Relaxed structures: Pnnm NiSb2(101) on Pa-3 PdSb2(110)

3 cells of NiSb2(101) on 2 of PdSb2(110), with [10-1] along [001]; the film is strained by +0.8% and −2.7% in the plane and +1.1% along its normal. The learned potential PET-MAD placed the film on the substrate, for up to three pairs of terminations. DFT then relaxed up to 6 Å on each side of the interface, with the rest of the substrate held and the rest of the film rigid, and the same atoms of each slab alone.

The interface (24 Ni, 24 Pd and 96 Sb atoms), relaxed in r2SCAN+rVV10:
144
Lattice="6.4948 0 0 0 18.3701 0 0 0 38.4" pbc="T T F"
Sb 5.562 7.727 6.504
Sb 5.562 16.912 6.504
Sb 2.937 0.08 6.665
Sb 2.937 9.265 6.665
Sb 1.048 3.631 7.771
Sb 1.048 12.816 7.771
Sb 5.732 1.179 7.876
Sb 5.732 10.364 7.876
Pd 3.31 2.295 7.998
Pd 3.325 7.045 7.961
Pd 3.31 11.48 7.998
Pd 3.325 16.23 7.961
Sb 0.78 6.939 8.785
Sb 0.78 16.124 8.785
Sb 4.112 4.688 8.866
Sb 4.112 13.873 8.866
Pd 0.043 4.621 10.089
Pd 0.043 13.806 10.089
Pd 6.472 0.016 10.184
Sb 2.37 1.169 10.16
Sb 4.066 8.078 10.239
Pd 6.472 9.201 10.184
Sb 2.37 10.354 10.16
Sb 4.066 17.263 10.239
Sb 2.484 4.607 11.214
Sb 2.484 13.792 11.214
Sb 5.674 2.357 11.27
Sb 5.674 11.542 11.27
Pd 3.247 2.296 12.439
Sb 5.674 5.728 12.439
Pd 3.247 6.889 12.439
Sb 0.821 8.05 12.439
Pd 3.247 11.481 12.439
Sb 5.674 14.913 12.439
Pd 3.247 16.074 12.439
Sb 0.821 17.235 12.439
Sb 4.068 0 13.574
Sb 0.821 2.296 13.6
Sb 4.068 9.185 13.574
Sb 0.821 11.481 13.6
Sb 4.067 3.475 14.735
Pd 0.004 4.628 14.698
Sb 2.434 5.769 14.734
Pd 6.49 13.77 14.728
Sb 2.428 14.889 14.706
Pd 6.476 18.349 14.725
Pd 0 9.192 14.758
Sb 4.076 12.593 14.772
Sb 5.734 6.896 15.947
Sb 2.42 9.195 15.904
Sb 5.683 16.033 15.932
Sb 2.389 18.232 15.867
Sb 5.55 1.21 16.914
Pd 3.152 2.34 16.945
Sb 0.723 3.491 16.944
Pd 3.274 6.874 17.008
Sb 0.839 12.649 17.013
Sb 5.698 10.34 17.092
Pd 3.272 11.492 17.084
Pd 3.214 15.923 17.052
Sb 0.934 6.981 18.287
Sb 0.814 15.893 18.289
Sb 4.036 13.701 18.412
Sb 3.748 4.54 18.451
Sb 2.082 1.018 18.941
Pd 6.215 18.211 19.024
Pd 6.334 4.715 19.053
Sb 4.218 8.068 19.158
Pd 0.058 9.303 19.44
Sb 2.513 10.336 19.402
Pd 0.056 13.644 19.365
Sb 3.809 17.146 19.386
Sb 5.699 11.657 20.944
Sb 2.473 13.297 20.949
Sb 5.652 5.83 21.303
Sb 2.433 7.104 21.316
Sb 5.814 18.001 21.581
Sb 2.486 1.041 21.718
Ni 3.364 11.074 21.777
Ni 0.214 13.946 21.937
Ni 3.43 4.96 22.033
Ni 0.167 8.021 21.981
Ni 3.494 17.136 22.009
Ni 0.211 1.83 22.221
Sb 1.105 4.12 22.546
Sb 4.416 14.851 22.497
Sb 4.455 2.794 22.618
Sb 4.327 8.854 22.622
Sb 1.102 10.239 22.587
Sb 1.208 16.152 22.613
Sb 3.495 11.874 24.244
Sb 0.268 13.187 24.322
Sb 3.502 5.787 24.407
Sb 0.257 7.143 24.365
Sb 3.509 17.952 24.427
Sb 0.252 0.932 24.532
Ni 1.197 4.912 25.036
Ni 4.447 14.056 24.993
Ni 4.448 1.845 25.057
Ni 4.444 7.992 25.062
Ni 1.208 11.017 25.058
Ni 1.21 17.081 25.068
Sb 2.142 2.696 25.741
Sb 5.378 4.077 25.742
Sb 2.126 8.816 25.748
Sb 5.358 10.221 25.707
Sb 2.126 14.861 25.724
Sb 5.39 16.248 25.734
Sb 4.52 0.987 27.454
Sb 1.276 5.736 27.46
Sb 4.52 7.11 27.454
Sb 1.276 11.859 27.46
Sb 4.52 13.234 27.454
Sb 1.276 17.983 27.46
Ni 2.215 1.818 28.161
Ni 5.463 4.908 28.16
Ni 2.215 7.941 28.161
Ni 5.463 11.031 28.16
Ni 2.215 14.065 28.161
Ni 5.463 17.155 28.16
Sb 6.408 2.689 28.785
Sb 3.164 4.033 28.788
Sb 6.408 8.813 28.785
Sb 3.164 10.156 28.788
Sb 6.408 14.936 28.785
Sb 3.164 16.279 28.788
Sb 2.429 1.017 30.664
Sb 5.676 5.707 30.665
Sb 2.429 7.14 30.664
Sb 5.676 11.83 30.665
Sb 2.429 13.263 30.664
Sb 5.676 17.954 30.665
Ni 0.085 1.887 31.093
Ni 3.332 4.836 31.096
Ni 0.085 8.011 31.093
Ni 3.332 10.959 31.096
Ni 0.085 14.134 31.093
Ni 3.332 17.083 31.096
Sb 4.373 2.723 31.924
Sb 1.123 4.003 31.923
Sb 4.373 8.846 31.924
Sb 1.123 10.126 31.923
Sb 4.373 14.97 31.924
Sb 1.123 16.249 31.923

The strained slab of Pnnm NiSb2(101) alone (24 Ni and 48 Sb atoms), relaxed in r2SCAN+rVV10:
72
Lattice="6.4948 0 0 0 18.3701 0 0 0 24" pbc="T T F"
Sb 2.165 0.956 6.783
Sb 5.413 5.749 6.784
Sb 2.165 7.08 6.783
Sb 5.413 11.872 6.784
Sb 2.165 13.203 6.783
Sb 5.413 17.995 6.784
Ni 6.449 1.769 7.537
Ni 3.201 4.936 7.536
Ni 6.449 7.892 7.537
Ni 3.201 11.059 7.536
Ni 6.449 14.016 7.537
Ni 3.201 17.183 7.536
Sb 4.126 2.654 7.944
Sb 0.879 4.051 7.946
Sb 4.126 8.777 7.944
Sb 0.879 10.175 7.946
Sb 4.126 14.9 7.944
Sb 0.879 16.298 7.946
Sb 0.226 0.944 9.815
Sb 3.473 5.761 9.813
Sb 0.226 7.068 9.815
Sb 3.473 11.885 9.813
Sb 0.226 13.191 9.815
Sb 3.473 18.008 9.813
Ni 4.422 1.844 10.447
Ni 1.176 4.863 10.449
Ni 4.423 7.967 10.446
Ni 1.176 10.986 10.449
Ni 4.423 14.091 10.446
Ni 1.176 17.109 10.449
Sb 2.111 2.663 11.132
Sb 5.359 4.044 11.131
Sb 2.111 8.786 11.132
Sb 5.359 10.167 11.131
Sb 2.111 14.909 11.132
Sb 5.359 16.291 11.131
Sb 4.514 0.978 12.852
Sb 1.271 5.726 12.858
Sb 4.514 7.101 12.852
Sb 1.271 11.85 12.858
Sb 4.514 13.224 12.852
Sb 1.271 17.973 12.858
Ni 2.21 1.808 13.558
Ni 5.457 4.899 13.558
Ni 2.21 7.932 13.558
Ni 5.457 11.022 13.558
Ni 2.21 14.055 13.558
Ni 5.457 17.145 13.558
Sb 6.402 2.68 14.182
Sb 3.158 4.023 14.185
Sb 6.402 8.803 14.182
Sb 3.158 10.147 14.185
Sb 6.402 14.927 14.182
Sb 3.158 16.27 14.185
Sb 2.424 1.007 16.062
Sb 5.671 5.698 16.062
Sb 2.424 7.131 16.062
Sb 5.671 11.821 16.062
Sb 2.424 13.254 16.062
Sb 5.671 17.944 16.062
Ni 0.08 1.878 16.491
Ni 3.326 4.827 16.494
Ni 0.08 8.001 16.491
Ni 3.326 10.95 16.494
Ni 0.08 14.124 16.491
Ni 3.326 17.073 16.494
Sb 4.367 2.713 17.322
Sb 1.118 3.993 17.32
Sb 4.367 8.837 17.322
Sb 1.118 10.116 17.32
Sb 4.367 14.96 17.322
Sb 1.118 16.24 17.32

The interface (24 Ni, 24 Pd and 96 Sb atoms), relaxed in r2SCAN+rVV10:
144
Lattice="6.4948 0 0 0 18.3701 0 0 0 40.32" pbc="T T F"
Sb 5.524 7.77 7.368
Sb 5.524 16.955 7.368
Sb 0.857 3.512 8.395
Sb 0.857 12.697 8.395
Sb 5.535 1.199 8.634
Sb 5.535 10.384 8.634
Pd 3.189 2.413 8.706
Pd 3.329 7.104 8.655
Pd 3.189 11.598 8.706
Pd 3.329 16.289 8.655
Sb 4.113 4.747 9.466
Sb 0.802 6.965 9.48
Sb 4.113 13.932 9.466
Sb 0.802 16.15 9.48
Pd 0.008 4.651 10.723
Pd 0.008 13.836 10.723
Sb 2.36 1.177 10.799
Sb 2.36 10.362 10.799
Pd 6.478 0.045 10.879
Sb 4.081 8.11 10.907
Pd 6.478 9.23 10.879
Sb 4.081 17.295 10.907
Sb 2.476 4.612 11.839
Sb 2.476 13.797 11.839
Sb 5.673 2.391 11.929
Sb 5.673 11.576 11.929
Pd 3.247 2.296 13.091
Sb 5.674 5.728 13.091
Pd 3.247 6.889 13.091
Sb 0.821 8.05 13.091
Pd 3.247 11.481 13.091
Sb 5.674 14.913 13.091
Pd 3.247 16.074 13.091
Sb 0.821 17.235 13.091
Sb 4.068 0 14.227
Sb 4.068 9.185 14.227
Sb 0.821 2.296 14.252
Sb 0.821 11.481 14.252
Pd 0 0 15.388
Sb 4.068 3.432 15.388
Pd 0 4.593 15.388
Sb 2.426 5.753 15.388
Pd 0 9.185 15.388
Sb 4.068 12.617 15.388
Pd 0 13.777 15.388
Sb 2.426 14.938 15.388
Sb 5.722 6.843 16.532
Sb 2.387 9.182 16.509
Sb 2.441 0.055 16.583
Sb 5.736 16.119 16.577
Pd 3.262 6.878 17.567
Sb 5.691 10.406 17.628
Pd 3.241 11.492 17.614
Sb 0.847 12.703 17.617
Sb 0.887 3.486 17.746
Pd 3.271 16.12 17.668
Sb 5.743 1.138 17.823
Pd 3.307 2.308 17.836
Sb 4.164 13.801 18.714
Sb 4.338 4.597 18.867
Sb 0.901 16.215 18.93
Sb 0.83 6.738 19.018
Sb 4.097 8.454 19.447
Pd 0.03 13.851 19.843
Pd 6.473 9.132 19.912
Sb 2.172 10.502 19.944
Sb 4.157 17.132 19.991
Pd 0.027 0.06 20.193
Sb 2.504 1.088 20.206
Pd 0.107 4.374 20.219
Sb 2.369 13.284 20.825
Sb 3.02 6.204 20.908
Sb 5.622 2.274 21.846
Sb 5.629 14.609 22.218
Sb 2.233 3.692 22.302
Sb 2.418 16.08 22.282
Sb 5.642 8.524 22.403
Sb 2.368 9.791 22.695
Ni 3.331 1.538 22.771
Ni 0.111 16.822 22.946
Ni 0.026 4.434 23.012
Ni 3.321 13.801 23.047
Ni 3.356 7.553 23.091
Ni 0.103 10.651 23.231
Sb 1 0.704 23.5
Sb 4.328 17.713 23.622
Sb 4.289 5.306 23.698
Sb 0.972 6.694 23.657
Sb 4.317 11.582 23.68
Sb 0.956 12.945 23.707
Sb 3.415 2.284 25.302
Sb 0.157 3.613 25.385
Sb 3.403 14.607 25.42
Sb 0.173 15.953 25.36
Sb 3.406 8.407 25.494
Sb 0.13 9.746 25.529
Ni 1.118 1.447 26.063
Ni 4.34 4.484 26.104
Ni 1.096 7.532 26.113
Ni 4.334 10.662 26.118
Ni 1.093 13.731 26.119
Ni 4.361 16.8 26.077
Sb 5.286 0.641 26.759
Sb 2.005 5.304 26.782
Sb 5.289 6.693 26.804
Sb 2.021 11.498 26.791
Sb 5.256 12.898 26.793
Sb 2.039 17.62 26.767
Sb 1.177 2.304 28.509
Sb 4.42 3.678 28.503
Sb 1.177 8.427 28.509
Sb 4.42 9.802 28.503
Sb 1.177 14.55 28.509
Sb 4.42 15.925 28.503
Ni 5.363 1.476 29.209
Ni 2.116 4.509 29.21
Ni 5.363 7.599 29.209
Ni 2.116 10.632 29.21
Ni 5.363 13.723 29.209
Ni 2.116 16.756 29.21
Sb 3.064 0.601 29.837
Sb 6.308 5.38 29.833
Sb 3.064 6.724 29.837
Sb 6.308 11.504 29.833
Sb 3.064 12.847 29.837
Sb 6.308 17.627 29.833
Sb 5.577 2.275 31.714
Sb 2.33 3.708 31.713
Sb 5.577 8.398 31.714
Sb 2.33 9.831 31.713
Sb 5.577 14.522 31.714
Sb 2.33 15.955 31.713
Ni 3.232 1.404 32.145
Ni 6.48 4.579 32.142
Ni 3.232 7.527 32.145
Ni 6.48 10.702 32.142
Ni 3.232 13.651 32.145
Ni 6.48 16.825 32.142
Sb 1.024 0.57 32.972
Sb 4.273 5.414 32.973
Sb 1.024 6.694 32.972
Sb 4.273 11.537 32.973
Sb 1.024 12.817 32.972
Sb 4.273 17.661 32.973

The interface (24 Ni, 24 Pd and 96 Sb atoms), relaxed in r2SCAN+rVV10:
144
Lattice="6.4948 0 0 0 18.3701 0 0 0 38.4" pbc="T T F"
Sb 4.124 3.426 6.78
Sb 2.329 5.694 6.836
Sb 4.124 12.611 6.78
Sb 2.329 14.879 6.836
Pd 0.186 0.031 7.02
Pd 6.419 4.656 6.997
Pd 0.186 9.216 7.02
Pd 6.419 13.841 6.997
Sb 5.53 7.008 7.706
Sb 2.709 9.177 7.66
Sb 5.53 16.193 7.706
Sb 2.709 18.362 7.66
Sb 0.918 3.454 9.04
Sb 0.918 12.639 9.04
Sb 5.715 1.158 9.096
Pd 3.298 2.26 9.069
Pd 3.195 6.923 9.07
Sb 5.715 10.344 9.096
Pd 3.298 11.445 9.069
Pd 3.195 16.108 9.07
Sb 4.075 4.617 10.142
Sb 0.716 6.918 10.064
Sb 4.075 13.802 10.142
Sb 0.716 16.103 10.064
Sb 2.425 1.13 11.326
Pd 0.007 4.61 11.308
Sb 4.06 8.014 11.335
Sb 2.425 10.315 11.326
Pd 0.007 13.795 11.308
Sb 4.06 17.199 11.335
Pd 6.487 9.169 11.353
Pd 6.487 18.354 11.353
Sb 5.674 2.296 12.462
Sb 2.426 4.593 12.488
Sb 5.674 11.481 12.462
Sb 2.426 13.777 12.488
Pd 3.247 2.296 13.623
Sb 5.674 5.728 13.623
Pd 3.247 6.889 13.623
Sb 0.821 8.05 13.623
Pd 3.247 11.481 13.623
Sb 5.674 14.913 13.623
Pd 3.247 16.074 13.623
Sb 0.821 17.235 13.623
Sb 4.063 0.018 14.668
Sb 0.833 2.355 14.736
Sb 4.044 9.186 14.842
Sb 0.819 11.486 14.825
Pd 6.465 0.062 15.791
Sb 4.078 3.418 15.919
Pd 6.49 4.594 15.922
Sb 2.437 5.737 15.899
Sb 4.122 12.606 15.892
Sb 2.435 14.915 15.887
Pd 0.028 9.172 15.956
Pd 0.037 13.771 16.021
Sb 2.379 0.109 16.948
Sb 5.625 6.909 17.075
Sb 5.711 16.166 17.052
Sb 2.4 9.168 17.218
Sb 5.546 0.929 18.125
Pd 3.19 16.221 18.062
Pd 3.216 2.266 18.206
Pd 3.314 11.447 18.196
Sb 0.765 3.332 18.258
Pd 3.205 6.832 18.267
Sb 5.719 10.293 18.267
Sb 0.923 12.568 18.632
Sb 4.235 13.896 18.824
Sb 0.855 6.128 19.216
Sb 4.104 4.512 19.271
Sb 0.878 17.016 19.3
Sb 3.022 1.551 20.858
Sb 3.162 7.701 20.856
Sb 6.28 9.038 20.884
Sb 6.378 2.824 21.083
Sb 6.211 15.126 21.142
Sb 3.028 13.808 21.329
Ni 0.815 6.829 21.609
Ni 0.766 12.927 21.619
Ni 0.817 0.621 21.695
Ni 4.069 3.739 21.674
Ni 4.059 9.821 21.737
Ni 4.02 15.976 21.917
Sb 1.737 10.678 22.187
Sb 4.936 18.239 22.248
Sb 1.76 4.593 22.322
Sb 4.977 5.997 22.326
Sb 5.001 12.02 22.33
Sb 1.737 16.821 22.444
Sb 0.875 7.628 24.033
Sb 0.885 1.511 24.076
Sb 4.131 2.874 24.059
Sb 4.12 8.962 24.096
Sb 0.864 13.736 24.11
Sb 4.13 15.092 24.233
Ni 5.057 0.661 24.736
Ni 1.807 9.834 24.714
Ni 1.82 3.724 24.763
Ni 5.066 6.773 24.782
Ni 5.077 12.864 24.786
Ni 1.813 15.956 24.825
Sb 2.74 5.945 25.448
Sb 2.746 12.035 25.442
Sb 5.991 4.55 25.457
Sb 5.997 10.646 25.453
Sb 6.006 16.837 25.478
Sb 2.753 18.195 25.461
Sb 5.133 1.486 27.181
Sb 1.881 2.86 27.175
Sb 5.133 7.609 27.181
Sb 1.881 8.984 27.175
Sb 5.133 13.732 27.181
Sb 1.881 15.107 27.175
Ni 2.824 0.658 27.881
Ni 6.072 3.691 27.882
Ni 2.824 6.781 27.881
Ni 6.072 9.814 27.882
Ni 2.824 12.905 27.881
Ni 6.072 15.938 27.882
Sb 3.77 4.563 28.506
Sb 0.526 5.906 28.509
Sb 3.77 10.686 28.506
Sb 0.526 12.029 28.509
Sb 3.77 16.809 28.506
Sb 0.526 18.153 28.509
Sb 3.038 1.457 30.386
Sb 6.286 2.89 30.385
Sb 3.038 7.58 30.386
Sb 6.286 9.013 30.385
Sb 3.038 13.704 30.386
Sb 6.286 15.137 30.385
Ni 0.693 0.586 30.817
Ni 3.942 3.76 30.815
Ni 0.693 6.709 30.817
Ni 3.942 9.884 30.815
Ni 0.693 12.833 30.817
Ni 3.942 16.007 30.815
Sb 1.735 4.596 31.645
Sb 4.98 5.876 31.644
Sb 1.735 10.72 31.645
Sb 4.98 11.999 31.644
Sb 1.735 16.843 31.645
Sb 4.98 18.122 31.644
